Relaxed structures: Pm-3n Mo3Ga(100) on I4/mcm Ta5Ge3(110)

3 cells of Mo3Ga(100) on 2 of Ta5Ge3(110), with [010] along [001]; the film is strained by +4.2% and −3.7% in the plane and +0.0% along its normal. The learned potential PET-MAD placed the film on the substrate, for up to three pairs of terminations. DFT then relaxed up to 6 Å on each side of the interface, with the rest of the substrate held and the rest of the film rigid, and the same atoms of each slab alone.

The interface (15 Ga, 24 Ge, 45 Mo and 40 Ta atoms), relaxed in r2SCAN+rVV10:
124
Lattice="5.142 0 0 0 14.2526 0 0 0 40.32" pbc="T T F"
Ge 1.289 0 7.399
Ge 3.861 0.001 7.399
Ge 1.29 7.127 7.399
Ge 3.86 7.126 7.399
Ta 0.005 2.115 8.505
Ge 2.578 3.561 8.527
Ta 0.006 5.01 8.507
Ta 2.576 9.242 8.505
Ge 0.007 10.687 8.527
Ta 2.578 12.136 8.507
Ta 2.574 1.079 9.584
Ta 2.577 6.042 9.582
Ta 0.003 8.205 9.584
Ta 0.006 13.169 9.582
Ge 5.135 1.186 10.979
Ta 1.29 3.561 10.977
Ta 3.849 3.564 10.979
Ge 5.138 5.941 10.981
Ge 2.564 8.312 10.979
Ta 1.278 10.69 10.979
Ta 3.861 10.687 10.977
Ge 2.567 13.068 10.981
Ta 2.57 1.058 12.432
Ta 2.572 6.069 12.431
Ta 5.141 8.185 12.432
Ta 0.001 13.195 12.431
Ge 2.571 3.563 13.359
Ge 0 10.69 13.359
Ta 0 2.123 13.489
Ta 0 5.003 13.489
Ta 2.571 9.249 13.489
Ta 2.571 12.13 13.489
Ge 1.286 0 14.547
Ge 3.857 0 14.547
Ge 1.286 7.126 14.547
Ge 3.857 7.126 14.547
Ta 2.495 2.143 15.587
Ta 2.495 4.983 15.587
Ta 0.039 9.245 15.582
Ta 0.04 12.133 15.581
Ge 2.68 10.689 15.679
Ge 5.101 3.563 15.813
Ta 2.609 8.196 16.565
Ta 2.61 13.183 16.566
Ta 4.88 1.084 16.878
Ta 4.88 6.041 16.878
Ge 2.269 1.177 18.01
Ge 2.268 5.948 18.01
Ta 4.111 10.689 17.99
Ta 1.53 10.689 18.06
Ta 3.737 3.563 18.245
Ge 0.353 8.287 18.163
Ge 0.352 13.091 18.162
Ta 1.146 3.562 18.36
Ta 2.994 8.233 19.258
Ta 2.993 13.145 19.259
Ta 0.557 0.674 20.41
Ta 3.148 1.41 20.416
Ta 3.148 5.715 20.416
Ta 0.557 6.45 20.411
Ta 0.377 9.355 20.556
Ge 2.933 10.688 20.553
Ta 0.376 12.022 20.556
Ge 4.914 3.562 20.716
Mo 2.27 3.562 21.536
Mo 2.922 8.233 21.781
Mo 2.922 13.144 21.781
Mo 4.166 1.246 23.034
Mo 4.166 5.877 23.035
Ga 0.348 8.247 23.004
Mo 1.628 10.688 23.003
Mo 4.218 10.688 23.009
Ga 0.347 13.129 23.005
Mo 1.631 1.239 23.074
Mo 1.631 5.885 23.074
Ga 0.287 3.562 23.25
Mo 2.889 3.562 24.22
Mo 2.915 8.277 24.255
Mo 2.914 13.099 24.255
Mo 0.335 0.001 25.494
Ga 2.909 1.196 25.525
Ga 2.909 5.927 25.525
Mo 0.332 7.122 25.493
Mo 0.334 9.502 25.479
Ga 2.902 10.688 25.487
Mo 0.331 11.874 25.48
Mo 0.333 2.362 25.572
Mo 0.336 4.761 25.572
Mo 2.886 3.562 26.73
Mo 2.899 8.318 26.737
Mo 2.899 13.057 26.737
Mo 1.619 1.186 27.976
Mo 4.176 1.187 27.976
Ga 0.327 3.562 27.975
Mo 1.619 5.937 27.976
Mo 4.176 5.938 27.976
Ga 0.327 8.313 27.975
Mo 1.619 10.688 27.976
Mo 4.176 10.689 27.976
Ga 0.327 13.064 27.975
Mo 2.897 3.561 29.194
Mo 2.897 8.312 29.194
Mo 2.897 13.062 29.194
Ga 2.898 1.185 30.343
Ga 2.898 5.936 30.343
Ga 2.898 10.687 30.343
Mo 0.328 2.381 30.437
Mo 0.327 4.742 30.438
Mo 0.328 7.131 30.437
Mo 0.327 9.493 30.438
Mo 0.328 11.882 30.437
Mo 0.327 14.244 30.438
Mo 2.897 3.558 31.788
Mo 2.897 8.309 31.788
Mo 2.897 13.06 31.788
Mo 1.63 1.188 32.633
Mo 4.165 1.183 32.632
Mo 1.63 5.939 32.633
Mo 4.165 5.934 32.632
Mo 1.63 10.69 32.633
Mo 4.165 10.685 32.632
Ga 0.324 3.562 32.982
Ga 0.324 8.313 32.982
Ga 0.324 13.064 32.982

The strained slab of Pm-3n Mo3Ga(100) alone (15 Ga and 45 Mo atoms), relaxed in r2SCAN+rVV10:
60
Lattice="5.142 0 0 0 14.2526 0 0 0 25.6" pbc="T T F"
Mo 2.861 3.538 7.32
Mo 2.861 8.228 7.318
Mo 2.861 13.039 7.319
Ga 0.29 3.561 8.16
Ga 0.29 8.321 8.16
Ga 0.291 13.067 8.156
Mo 1.597 1.185 8.435
Mo 4.126 1.185 8.435
Mo 1.591 5.937 8.432
Mo 4.131 5.936 8.433
Mo 1.594 10.688 8.44
Mo 4.128 10.689 8.44
Mo 2.861 3.555 9.603
Mo 2.861 8.307 9.601
Mo 2.861 13.056 9.601
Mo 0.29 2.374 10.802
Mo 0.29 4.742 10.801
Mo 0.29 7.124 10.801
Mo 0.29 9.493 10.801
Mo 0.29 11.875 10.801
Mo 0.29 14.245 10.802
Ga 2.861 1.181 10.86
Ga 2.861 5.934 10.857
Ga 2.861 10.684 10.862
Mo 2.862 3.559 12.106
Mo 2.862 8.307 12.106
Mo 2.862 13.06 12.106
Mo 1.583 1.183 13.304
Mo 4.14 1.184 13.304
Ga 0.291 3.559 13.303
Mo 1.583 5.934 13.304
Mo 4.14 5.935 13.304
Ga 0.291 8.31 13.303
Mo 1.583 10.685 13.304
Mo 4.14 10.686 13.304
Ga 0.291 13.061 13.303
Mo 2.861 3.558 14.522
Mo 2.861 8.309 14.522
Mo 2.861 13.059 14.522
Ga 2.862 1.182 15.671
Ga 2.862 5.933 15.671
Ga 2.862 10.684 15.671
Mo 0.291 2.378 15.765
Mo 0.291 4.739 15.766
Mo 0.291 7.128 15.765
Mo 0.291 9.49 15.766
Mo 0.291 11.879 15.765
Mo 0.291 14.241 15.766
Mo 2.861 3.555 17.116
Mo 2.861 8.306 17.116
Mo 2.861 13.057 17.116
Mo 1.594 1.185 17.961
Mo 4.129 1.181 17.96
Mo 1.594 5.936 17.961
Mo 4.129 5.931 17.96
Mo 1.594 10.687 17.961
Mo 4.129 10.682 17.96
Ga 0.288 3.559 18.31
Ga 0.288 8.31 18.31
Ga 0.288 13.061 18.31

The interface (15 Ga, 24 Ge, 45 Mo and 40 Ta atoms), relaxed in r2SCAN+rVV10:
124
Lattice="5.142 0 0 0 14.2526 0 0 0 40.32" pbc="T T F"
Ge 1.289 0 7.225
Ge 3.861 0.001 7.226
Ge 1.29 7.127 7.226
Ge 3.86 7.126 7.225
Ta 0.005 2.115 8.332
Ta 0.006 5.01 8.334
Ta 2.576 9.242 8.332
Ta 2.578 12.136 8.334
Ge 2.578 3.561 8.354
Ge 0.007 10.687 8.354
Ta 2.574 1.079 9.41
Ta 2.577 6.042 9.409
Ta 0.003 8.205 9.41
Ta 0.006 13.169 9.409
Ge 5.135 1.186 10.805
Ta 1.29 3.561 10.804
Ta 3.849 3.564 10.806
Ge 5.138 5.941 10.808
Ge 2.564 8.312 10.805
Ta 1.278 10.69 10.806
Ta 3.861 10.687 10.804
Ge 2.567 13.068 10.808
Ta 2.57 1.058 12.259
Ta 2.572 6.069 12.258
Ta 5.141 8.185 12.259
Ta 0.001 13.195 12.258
Ge 2.571 3.563 13.186
Ge 0 10.69 13.186
Ta 0 2.123 13.316
Ta 0 5.003 13.316
Ta 2.571 9.249 13.316
Ta 2.571 12.13 13.316
Ge 1.286 0 14.374
Ge 3.857 0 14.374
Ge 1.286 7.126 14.374
Ge 3.857 7.126 14.374
Ta 2.585 2.117 15.43
Ta 5.135 9.239 15.436
Ta 5.129 12.131 15.397
Ge 0.021 3.578 15.54
Ta 2.588 5.019 15.451
Ge 2.558 10.68 15.539
Ta 0.008 1.087 16.497
Ta 0.025 6.069 16.53
Ta 2.547 8.174 16.527
Ta 2.581 13.183 16.505
Ge 0.028 13.089 17.839
Ge 2.574 1.167 17.938
Ta 1.333 3.559 17.886
Ta 3.892 3.558 17.908
Ta 1.242 10.683 17.88
Ta 3.809 10.698 17.909
Ge 2.582 5.934 17.988
Ge 5.086 8.31 17.952
Ta 0.058 6.198 19.545
Ta 2.479 8.11 19.51
Ta 5.122 0.863 19.567
Ta 2.472 13.329 19.607
Ge 0.051 3.502 20.169
Ta 4.995 12.107 20.202
Ge 2.535 10.683 20.321
Ta 2.61 2.089 20.399
Ta 5.091 9.368 20.377
Ta 2.821 5.141 20.519
Ga 3.726 7.774 21.956
Mo 1.127 6.937 22.159
Mo 1.133 14.097 22.168
Mo 0.607 2.126 22.343
Ga 3.634 12.943 22.257
Mo 0.829 4.558 22.359
Mo 1.147 11.707 22.386
Ga 3.355 3.42 22.472
Mo 1.506 9.249 22.471
Mo 3.909 10.385 23.104
Mo 3.433 1.023 23.33
Mo 3.525 5.719 23.454
Mo 4.926 8.121 24.615
Ga 0.971 0.951 24.713
Ga 0.977 5.753 24.712
Mo 2.39 8.085 24.665
Mo 2.339 12.839 24.669
Mo 4.891 12.851 24.677
Mo 2.178 3.353 24.771
Mo 4.77 3.356 24.751
Ga 1.025 10.48 24.784
Mo 3.601 10.486 25.802
Mo 3.554 0.963 25.855
Mo 3.56 5.733 25.893
Mo 1.001 2.164 27.147
Ga 3.572 3.35 27.149
Mo 1.004 4.535 27.149
Mo 1.001 6.915 27.147
Ga 3.572 8.101 27.149
Mo 1.004 9.286 27.149
Mo 1.001 11.666 27.147
Ga 3.572 12.852 27.149
Mo 1.004 14.037 27.149
Mo 3.575 0.974 28.363
Mo 3.575 5.725 28.363
Mo 3.575 10.476 28.363
Ga 1.004 0.978 29.582
Mo 2.304 3.352 29.618
Mo 4.841 3.353 29.614
Ga 1.004 5.729 29.582
Mo 2.304 8.102 29.618
Mo 4.841 8.104 29.614
Ga 1.004 10.479 29.582
Mo 2.304 12.853 29.618
Mo 4.841 12.854 29.614
Mo 3.574 0.977 30.873
Mo 3.574 5.728 30.873
Mo 3.574 10.479 30.873
Mo 1.01 2.167 31.998
Mo 1.009 4.536 31.988
Mo 1.01 6.918 31.998
Mo 1.009 9.287 31.988
Mo 1.01 11.669 31.998
Mo 1.009 14.038 31.988
Ga 3.577 3.352 32.127
Ga 3.577 8.103 32.127
Ga 3.577 12.854 32.127
Mo 3.55 0.976 33.165
Mo 3.55 5.727 33.165
Mo 3.55 10.478 33.165

The strained slab of Pm-3n Mo3Ga(100) alone (15 Ga and 45 Mo atoms), relaxed in r2SCAN+rVV10:
60
Lattice="5.142 0 0 0 14.2526 0 0 0 25.6" pbc="T T F"
Ga 3.627 3.384 7.274
Ga 3.627 8.135 7.274
Ga 3.627 12.886 7.274
Mo 1.053 2.229 7.566
Mo 1.06 4.541 7.564
Mo 1.053 6.979 7.566
Mo 1.06 9.292 7.564
Mo 1.053 11.73 7.566
Mo 1.06 14.043 7.564
Mo 3.628 1.009 8.459
Mo 3.628 5.759 8.459
Mo 3.628 10.51 8.459
Mo 2.362 3.384 9.834
Mo 4.893 3.383 9.834
Mo 2.362 8.134 9.834
Mo 4.893 8.134 9.834
Mo 2.362 12.885 9.834
Mo 4.893 12.885 9.834
Ga 1.057 1.008 9.891
Ga 1.057 5.758 9.891
Ga 1.057 10.509 9.891
Mo 3.627 1.009 11.007
Mo 3.627 5.76 11.007
Mo 3.627 10.511 11.007
Mo 1.054 2.199 12.297
Ga 3.626 3.385 12.3
Mo 1.057 4.569 12.299
Mo 1.054 6.95 12.297
Ga 3.626 8.136 12.3
Mo 1.057 9.32 12.299
Mo 1.054 11.701 12.297
Ga 3.626 12.886 12.3
Mo 1.057 14.071 12.299
Mo 3.628 1.009 13.514
Mo 3.628 5.76 13.514
Mo 3.628 10.51 13.514
Ga 1.058 1.012 14.733
Ga 1.058 5.763 14.733
Ga 1.058 10.514 14.733
Mo 2.358 3.386 14.769
Mo 4.894 3.387 14.765
Mo 2.358 8.137 14.769
Mo 4.894 8.138 14.765
Mo 2.358 12.888 14.769
Mo 4.894 12.889 14.765
Mo 3.628 1.012 16.024
Mo 3.628 5.763 16.024
Mo 3.628 10.513 16.024
Mo 1.064 2.202 17.149
Mo 1.062 4.571 17.139
Mo 1.064 6.952 17.149
Mo 1.062 9.322 17.139
Mo 1.064 11.703 17.149
Mo 1.062 14.073 17.139
Ga 3.63 3.386 17.278
Ga 3.63 8.137 17.278
Ga 3.63 12.888 17.278
Mo 3.604 1.01 18.316
Mo 3.604 5.761 18.316
Mo 3.604 10.512 18.316

The interface (15 Ga, 24 Ge, 45 Mo and 40 Ta atoms), relaxed in r2SCAN+rVV10:
124
Lattice="5.142 0 0 0 14.2526 0 0 0 40.32" pbc="T T F"
Ge 3.856 7.122 7.221
Ge 1.285 14.249 7.221
Ta 0.009 2.112 8.243
Ge 2.581 3.562 8.199
Ta 0.001 5.012 8.249
Ta 2.58 9.238 8.243
Ge 0.01 10.688 8.199
Ta 2.572 12.139 8.249
Ta 2.672 1.049 9.244
Ta 2.482 6.075 9.243
Ta 0.101 8.175 9.244
Ta 5.053 13.202 9.243
Ta 1.29 3.572 10.644
Ta 3.861 10.698 10.644
Ge 0.025 1.183 10.689
Ta 3.855 3.551 10.65
Ge 5.112 5.943 10.69
Ge 2.596 8.31 10.689
Ta 1.284 10.678 10.65
Ge 2.541 13.07 10.69
Ta 2.575 1.065 12.104
Ta 2.568 6.062 12.104
Ta 0.004 8.191 12.104
Ta 5.139 13.188 12.104
Ge 2.571 3.563 13.042
Ge 0 10.69 13.042
Ta 0 2.123 13.172
Ta 0 5.003 13.172
Ta 2.571 9.249 13.172
Ta 2.571 12.13 13.172
Ge 1.286 0 14.23
Ge 3.857 0 14.23
Ge 1.286 7.126 14.23
Ge 3.857 7.126 14.23
Ta 2.571 2.123 15.289
Ta 2.571 5.003 15.289
Ta 0 9.249 15.289
Ta 0 12.13 15.289
Ge 0 3.563 15.419
Ge 2.571 10.69 15.419
Ta 0.045 1.048 16.35
Ta 5.122 6.102 16.258
Ta 2.511 8.147 16.415
Ta 2.564 13.209 16.378
Ta 1.456 3.577 17.667
Ge 2.755 1.232 17.815
Ta 4.025 3.553 17.767
Ge 2.938 5.922 17.943
Ge 5.092 8.375 17.87
Ta 1.239 10.712 17.869
Ta 3.782 10.71 17.903
Ge 5.117 13.039 17.854
Ta 0.466 6.017 18.857
Ta 0.301 1.04 19.135
Ta 2.505 13.288 19.227
Ta 2.504 8.227 19.315
Ge 0.099 3.489 20.101
Ta 2.644 2.344 20.305
Ge 2.327 10.88 20.443
Ta 4.923 9.312 20.5
Ta 4.885 12.175 20.463
Ta 3.725 5.64 20.836
Ge 1.204 6.631 21.132
Ge 4.162 0.434 21.2
Mo 1.888 13.49 21.81
Mo 1.625 4.152 22.007
Mo 2.201 8.719 21.979
Ga 4.214 3.939 23.095
Mo 3.252 11.042 23.057
Mo 0.714 11.067 23.054
Mo 0.528 1.597 23.178
Ga 4.562 8.706 23.21
Mo 3.038 1.58 23.252
Ga 4.469 13.367 23.255
Mo 0.398 6.295 23.434
Mo 3.014 6.362 23.385
Mo 1.862 13.45 24.359
Mo 1.72 3.958 24.481
Mo 1.887 8.728 24.462
Ga 1.856 11.104 25.622
Mo 4.377 0.403 25.651
Ga 1.783 1.559 25.682
Mo 4.363 2.765 25.654
Mo 4.344 5.141 25.71
Mo 4.37 7.53 25.725
Mo 4.417 9.909 25.657
Mo 4.422 12.26 25.66
Ga 1.79 6.346 25.767
Mo 1.789 3.941 26.929
Mo 1.818 8.75 26.919
Mo 1.822 13.447 26.88
Mo 0.528 1.584 28.149
Mo 3.086 1.585 28.149
Ga 4.379 3.96 28.148
Mo 0.528 6.335 28.149
Mo 3.086 6.336 28.149
Ga 4.379 8.711 28.148
Mo 0.528 11.086 28.149
Mo 3.086 11.087 28.149
Ga 4.379 13.462 28.148
Mo 1.807 3.959 29.367
Mo 1.807 8.71 29.367
Mo 1.807 13.461 29.367
Ga 1.808 1.583 30.516
Ga 1.808 6.334 30.516
Ga 1.808 11.085 30.516
Mo 4.379 0.389 30.611
Mo 4.379 2.779 30.61
Mo 4.379 5.14 30.611
Mo 4.379 7.53 30.61
Mo 4.379 9.891 30.611
Mo 4.379 12.28 30.61
Mo 1.807 3.956 31.96
Mo 1.807 8.707 31.96
Mo 1.807 13.458 31.96
Mo 0.54 1.586 32.806
Mo 3.074 1.582 32.805
Mo 0.54 6.337 32.806
Mo 3.074 6.332 32.805
Mo 0.54 11.088 32.806
Mo 3.074 11.083 32.805
Ga 4.376 3.96 33.155
Ga 4.376 8.711 33.155
Ga 4.376 13.462 33.155
